Cubic CsHfF3 from first principles

CsHfF3 was derived from CsTiF3 (Pm-3m; itself a randomly generated crystal) by replacing Ti by Hf.

Method
The geometry is from PBEsol (Quantum ESPRESSO, 50 Ry cutoff) under symmetry constraints. Values from the machine-learned potential PET-OMat-S and LDA (GPAW) follow a separate relaxation.

Computing times, on virtual CPUs of a shared server
Method | k-points | One run
PBEsol (Quantum ESPRESSO) | 8×8×8 | 85 s on 1 CPU
LDA (GPAW) | 8×8×8 | not given
r2SCAN (VASP) | 8×8×8 | not given
PET-OMat-S | n/a | under 1 s on 1 CPU
One run is the wall time to compute the 5-atom cell from scratch, at fixed geometry with those k-points, plus any analysis of its bands, orbitals and charges, which differs between methods.

A machine-learned potential finds that this structure, once disturbed, distorts and gains at least 269 meV per atom. The density of states is a broadened average over interpolated bands, and can be 20% or more from the value at the Fermi level itself.

Structure
The crystal is cubic (Pm-3m). Its primitive cell in extended XYZ format, in Å:
5
Lattice="4.3833 0 0 0 4.3833 0 0 0 4.3833" pbc="T T T"
F 2.192 2.192 0
F 0 2.192 2.192
F 2.192 0 2.192
Hf 2.192 2.192 2.192
Cs 0 0 0

Stability
At 0 K, PBEsol finds no imaginary vibration at the zone centre, though PBEsol in the program GPAW finds almost no stiffness against one strain.

Properties
Method | Formation energy (eV/atom) | Volume per atom (Å³) | Density of states at E_F (states/eV per atom) | Highest phonon at Γ (cm⁻¹)
PBEsol | −2.388 | 16.84 | 0.82 | 363
PET-OMat-S | n/a | 18.22 | n/a | 285
LDA | n/a | 16.06 | 0.75 | n/a

It has no band gap in PBEsol, and the states at the Fermi level are mainly Hf d. Local-orbital PBE in the program CP2K disagrees on the density of states at E_F, giving 1.08 states/eV per atom.